Relaxed point defects in Ag2HgGeSe2S2 (C2)

Each is one defect in a periodic cell, named by the atoms that it adds and removes. Nearby atoms may have rearranged, and its site needn't be the most stable one. Unless it was free, the lattice is the bulk crystal's, which may come from another functional.

As in place of one S atom (Ag12AsGe6Hg6S11Se12, charge -1), loosely relaxed in r2SCAN+rVV10:
48
Lattice="3.9668 -8.5301 5.2392 3.9668 8.5301 5.2392 -5.0442 0 10.3666" pbc="T T T"
S 0.496 -1.374 1.895
Ag 1.637 -2.6 3.716
Ag 1.606 2.957 3.785
Se -0.455 1.23 4.298
Hg 4.001 -0.531 5.29
Hg 3.943 5.293 5.258
Hg 4.121 -5.933 5.619
Se 1.802 -1.615 6.156
Se 1.811 4.056 6.157
Ag -0.072 0.273 6.722
S -2.038 -1.319 6.983
S 4.422 1.504 7.085
As 4.754 -4.089 7.201
Ge 2.679 8.302 7.831
Ge 2.726 -3.084 7.865
Ge 2.692 2.662 7.879
S 0.877 -4.154 8.574
S 0.897 1.553 8.584
Ag 5.499 0.167 8.849
Ag -1.03 -2.53 8.854
Ag -1.025 3.184 8.927
Se -2.903 1.251 9.457
Se 3.475 -1.528 9.563
Se 3.606 4.097 9.563
Hg 1.334 -6.054 10.367
Hg 1.326 -0.34 10.451
Hg 1.437 5.248 10.459
Se -0.802 -1.614 11.287
Se 5.845 1.134 11.284
Se -0.744 4.129 11.352
Ag 3.85 -2.589 11.916
Ag -2.694 0.317 11.891
Ag 4.038 3.005 11.938
S 1.922 -4.203 12.233
S 1.934 1.574 12.223
Ge 0.166 -3.035 12.954
Ge 0.163 2.664 13.022
Ge 0.189 8.357 13.017
S -1.517 -4.211 13.761
S 4.893 -1.385 13.803
S -1.508 1.406 13.766
Ag 3.155 0.431 14.03
Se 1.127 -1.471 14.501
Se 1.061 4.086 14.726
Se 3.187 1.208 16.546
Ag 1.336 -2.253 16.93
Ag 1.294 3.139 17.178
S 2.429 -1.378 18.96

As in place of one S atom (Ag12AsGe6Hg6S11Se12, charge +1), relaxed in r2SCAN+rVV10:
48
Lattice="3.9668 -8.5301 5.2392 3.9668 8.5301 5.2392 -5.0442 0 10.3666" pbc="T T T"
S 0.535 -1.335 1.924
Ag 1.549 3.33 3.562
Ag 1.525 -2.666 3.773
Se -0.336 1.503 4.118
Hg 3.652 -0.157 5.149
Se 1.585 -1.478 6.066
Se 1.823 4.1 6.134
Ag -0.234 0.628 6.533
As 4.605 -3.955 6.618
S -1.863 -1.266 7.12
S 4.422 1.45 7.098
Ge 2.647 -2.879 7.658
Ge -3.663 -0.142 7.799
Ge 2.738 8.403 7.778
Ge 2.688 2.646 7.856
S 0.947 -4.121 8.442
S 0.966 1.433 8.554
Ag -0.913 3.072 8.662
Ag 5.495 0.126 8.863
Ag -0.807 -2.389 9.093
Se 3.576 -1.664 9.514
Se -2.824 1.334 9.458
Se 3.624 3.963 9.608
Hg 1.434 -5.895 10.377
Hg 1.421 -0.513 10.408
Hg 1.675 5.424 10.557
Se -0.498 4.006 11.158
Se 5.784 1.197 11.272
Se -0.761 -1.51 11.548
Ag -2.737 0.398 11.873
Ag 3.908 -2.535 12.021
Ag 3.811 2.885 12.058
S 1.874 -4.041 12.295
S 1.922 1.281 12.381
Ge 0.276 2.659 12.961
Ge -0.003 -3.164 13.109
S -1.787 -4.387 13.529
S -1.577 1.616 13.694
S 5.015 -1.316 13.862
Ag 3.116 0.28 14.238
Se 1.165 4.199 14.559
Se 0.492 -2.218 15.391
Hg -1.117 -6.054 15.507
Hg -0.975 5.237 15.738
Se 3.349 1.282 16.584
Ag 1.175 3.014 16.808
Ag 1.815 -3.079 17.862
S 2.56 -1.213 19.189

As in place of one S atom (Ag12AsGe6Hg6S11Se12, atomic moments summing to 0.7 μB), loosely relaxed in r2SCAN+rVV10:
48
Lattice="3.9668 -8.5301 5.2392 3.9668 8.5301 5.2392 -5.0442 0 10.3666" pbc="T T T"
S 0.514 -1.306 1.923
Ag 1.569 -2.611 3.728
Ag 1.671 2.98 3.889
Se -0.479 1.378 4.222
Hg 3.926 -0.376 5.313
Hg 4.014 5.35 5.324
Hg 3.974 -5.972 5.45
Se 1.772 -1.597 6.14
Se 1.834 4.16 6.199
Ag -0.1 0.374 6.592
S -1.987 -1.279 7.012
S 4.476 1.565 7.051
As 4.63 -4.258 7.212
Ge 2.669 8.363 7.796
Ge 2.668 -3.038 7.851
Ge 2.721 2.681 7.86
S 0.838 -4.125 8.539
S 0.977 1.476 8.524
Ag 5.463 0.091 8.741
Ag -0.971 3.04 8.749
Ag -0.959 -2.403 8.937
Se -2.932 1.298 9.433
Se 3.509 -1.573 9.564
Se 3.635 4.059 9.579
Hg 1.294 -5.956 10.382
Hg 1.385 -0.339 10.48
Hg 1.525 5.337 10.479
Se 5.765 1.085 11.214
Se -0.631 4.003 11.207
Se -0.767 -1.548 11.384
Ag -2.709 0.381 11.848
Ag 3.824 -2.514 11.989
Ag 4.02 2.957 11.957
S 1.906 -4.136 12.25
S 1.977 1.497 12.311
Ge 0.128 -3.04 13.026
Ge 0.218 2.671 13.003
Ge 0.202 8.383 12.996
S -1.596 -4.236 13.721
S -1.495 1.443 13.723
S 4.934 -1.346 13.847
Ag 2.905 0.139 14.134
Se 1.08 4.177 14.647
Se 1.015 -1.663 14.798
Se 3.209 1.22 16.519
Ag 1.345 3.181 17.032
Ag 1.522 -2.681 17.148
S 2.46 -1.353 18.987
